Relaxed structures: AuGa2 on CdS(0001)

The contact is strained to fit the semiconductor's face, in one or more orientations, and the learned potential PET-MAD chose the terminations. DFT then relaxed each cell, with the semiconductor's middle held.

A periodic cell with two interfaces (Au12Cd21Ga27S26), relaxed in r2SCAN:
86
Lattice="0 7.2232 0 -6.2555 -3.6116 0 -0.7486 -1.4104 42.8808" pbc="T T T"
S -6.256 -1.204 1.277
S -2.085 -1.204 1.277
S -4.17 2.408 1.277
Cd -6.256 -3.612 2.111
Cd -4.17 0 2.111
Cd -2.085 3.612 2.111
S -6.256 -3.612 4.666
S -4.17 0 4.666
S -2.085 3.612 4.666
Cd -6.255 -1.204 5.5
Cd -2.085 -1.204 5.5
Cd -4.17 2.408 5.5
S -6.22 -1.29 8.007
S -2.126 -1.225 8.002
S -4.22 2.396 8.158
Cd -2.061 3.534 8.803
Cd -4.187 -0.042 8.864
Cd -6.361 -3.665 8.993
S -0.941 4.448 10.902
S -0.805 0.747 11.381
S -3.967 -0.742 11.474
Ga -6.227 -0.88 12.004
S -4.036 2.831 12.248
Ga -2.651 4.695 12.49
Ga -2.738 0.919 12.686
Ga -5.293 2.968 14.347
S -0.287 2.994 14.253
Ga -1.227 5.298 14.395
Ga -2.065 1.361 15.023
Ga -4.782 -2.093 15.552
Au -3.749 2.532 16.489
Au -2.442 -1.537 16.611
Ga -0.828 0.64 17.103
Ga -6.047 1.551 17.055
Au -5.388 -0.848 17.704
Ga -1.771 3.329 17.992
Ga -2.972 -0.169 18.833
Ga -4.91 3.402 18.798
Au -0.835 1.173 19.711
Au -5.083 1.021 19.89
Au -2.922 4.664 19.928
Ga -2.926 2.221 20.817
Ga -0.856 5.957 20.799
Ga -5.076 -1.345 20.941
Ga -0.77 1.019 22.428
Ga -4.969 0.988 22.521
Ga -2.913 4.657 22.559
Au -2.874 2.213 23.413
Au -0.813 5.861 23.458
Au -4.992 -1.395 23.584
Ga -4.958 3.399 24.526
Ga -0.861 3.47 24.532
Ga -2.895 -0.149 24.568
Ga -2.827 2.193 26.131
Ga -0.733 5.839 26.164
Ga -4.943 -1.402 26.264
Au -2.824 -0.184 27.241
Au -4.879 3.375 27.221
Au -0.796 3.438 27.198
Ga -4.922 0.958 28.238
Ga -0.706 1.006 28.201
Ga -2.874 4.672 28.272
S -4.93 0.991 30.642
S -0.736 0.999 30.613
S -2.841 4.604 30.675
Cd -2.829 2.183 31.449
Cd -4.926 -1.412 31.482
Cd -0.751 5.823 31.46
S -4.924 -1.409 34.026
S -2.835 2.199 34.002
S -0.751 5.816 34.01
Cd -4.921 1.004 34.836
Cd -0.756 0.998 34.839
Cd -2.835 4.606 34.833
S -4.919 0.997 37.38
S -0.749 0.997 37.38
S -2.834 4.609 37.38
Cd -4.919 -1.41 38.215
Cd -2.834 2.201 38.215
Cd -0.749 5.813 38.215
S -4.919 -1.41 40.769
S -2.834 2.201 40.769
S -0.749 5.813 40.769
Cd -4.919 0.997 41.604
Cd -0.749 0.997 41.604
Cd -2.834 4.609 41.604
